Relaxed surfaces of HfTi3N4 (Cmmm)

Miller indices refer to the conventional cell with roughly a = 6.1 Å, b = 8.7 Å, c = 3.1 Å. A slab's termination, or an adsorbate's site, needn't be the most stable one. Unless it was free, the lattice is the bulk crystal's, which may come from another functional.

A (201) slab with O added as an adsorbate (4 Hf, 16 N, 1 O and 12 Ti atoms), relaxed in RPBE with the first 16 atoms held:
33
Lattice="6.1683 0 0 0.007 6.1683 0 0 0 21.6098" pbc="T T F"
N 3.113 3.109 6.224
N 6.16 6.153 6.218
Hf 1.551 1.55 6.313
N 6.151 3.108 6.262
N 3.115 6.148 6.262
Ti 4.615 4.61 6.432
Ti 4.608 1.579 6.452
Ti 1.584 4.606 6.452
N 1.568 1.567 8.417
N 4.609 4.603 8.417
Hf 0.002 0.002 8.491
Ti 3.087 0.002 8.526
N 4.603 1.57 8.451
Ti 0.005 3.087 8.526
Ti 3.091 3.088 8.476
N 1.575 4.601 8.451
Ti 1.51 1.567 10.609
Ti 4.669 1.581 10.594
Ti 1.501 4.573 10.591
Hf 4.646 4.597 10.636
N 0.02 0.021 10.713
N 3.054 0.021 10.689
N 0.023 3.056 10.653
N 3.057 3.056 10.706
Ti 3.051 0.008 12.649
Ti 0.011 0.04 12.691
N 1.52 1.501 12.828
N 4.608 1.507 12.803
Hf 3.046 3.07 12.819
N 1.528 4.682 12.8
N 4.594 4.681 12.864
Ti 6.141 3.099 13.295
O 0.003 3.084 14.941

A (201) slab with O added as an adsorbate (4 Hf, 16 N, 1 O and 12 Ti atoms), relaxed in RPBE with the first 16 atoms held:
33
Lattice="6.1683 0 0 0.007 6.1683 0 0 0 21.6098" pbc="T T F"
N 3.113 3.109 6.224
N 6.16 6.153 6.218
Hf 1.551 1.55 6.313
N 6.151 3.108 6.262
N 3.115 6.148 6.262
Ti 4.615 4.61 6.432
Ti 4.608 1.579 6.452
Ti 1.584 4.606 6.452
N 1.568 1.567 8.417
N 4.609 4.603 8.417
Hf 0.002 0.002 8.491
Ti 3.087 0.002 8.526
N 4.603 1.57 8.451
Ti 0.005 3.087 8.526
Ti 3.091 3.088 8.476
N 1.575 4.601 8.451
Ti 1.593 1.591 10.622
Ti 4.56 1.592 10.616
N 3.061 3.057 10.643
Ti 1.597 4.559 10.616
Hf 4.591 4.586 10.649
N 0.019 0.019 10.724
N 3.054 0.024 10.67
N 0.028 3.053 10.67
Ti 0.002 0.002 12.68
Ti 3.043 0.057 12.667
Ti 0.06 3.043 12.667
N 1.526 1.524 12.799
N 4.674 1.524 12.777
N 1.529 4.673 12.777
N 4.696 4.691 12.85
Hf 3.122 3.119 13.415
O 3.08 3.076 15.203

A (201) slab (4 Hf, 16 N and 12 Ti atoms), relaxed in RPBE with the first 16 atoms held:
32
Lattice="6.1683 0 0 0.007 6.1683 0 0 0 21.6098" pbc="T T F"
N 3.113 3.109 6.224
N 6.16 6.153 6.218
Hf 1.551 1.55 6.313
N 6.151 3.108 6.262
N 3.115 6.148 6.262
Ti 4.615 4.61 6.432
Ti 4.608 1.579 6.452
Ti 1.584 4.606 6.452
N 1.568 1.567 8.417
N 4.609 4.603 8.417
Hf 0.002 0.002 8.491
Ti 3.087 0.002 8.526
N 4.603 1.57 8.451
Ti 0.005 3.087 8.526
Ti 3.091 3.088 8.476
N 1.575 4.601 8.451
Ti 1.534 1.532 10.641
Ti 4.622 1.531 10.592
Ti 1.538 4.621 10.594
Hf 4.623 4.619 10.62
N 0.016 0.016 10.696
N 3.051 0.02 10.663
N 0.023 3.051 10.663
N 3.057 3.054 10.699
Ti 0.009 0.009 12.681
Ti 3.039 0.014 12.662
Ti 0.016 3.039 12.662
N 4.641 1.51 12.85
Hf 3.073 3.07 12.802
N 1.512 1.509 12.888
N 1.516 4.64 12.851
N 4.64 4.633 12.889
